Relaxed structures from a DFT study of MoBr3 (P63/mcm)

They can include metastable forms and reference structures, such as a clean host or a free molecule. Learned potentials proposed many of the starting structures, and made any amorphous part.

A crystal (MoBr3), relaxed in rev-vdW-DF2:
{"group": "P6_3/mcm", "cell": {"a": 6.446, "c": 6.294}, "sites": [["Br", "6g", 0, 0.3121, 0.25], ["Mo", "2b", 0, 0, 0]]}

A crystal (MoBr3), relaxed in rev-vdW-DF2:
{"group": "P6_3/mcm", "cell": {"a": 6.628, "c": 6.077}, "sites": [["Br", "6g", 0, 0.3165, 0.25], ["Mo", "2b", 0, 0, 0]]}

A crystal (MoBr3), relaxed in rev-vdW-DF2:
{"group": "Pmmn", "origin": 2, "cell": {"a": 5.659, "b": 11.713, "c": 6.818}, "sites": [["Br", "2a", 0.25, 0.25, 0.3958], ["Br", "2b", 0.25, 0.75, 0.9627], ["Br", "4e", 0.25, 0.0783, 0.9052], ["Br", "4e", 0.25, 0.5984, 0.4145], ["Mo", "4f", 0.0461, 0.25, 0.7357]]}
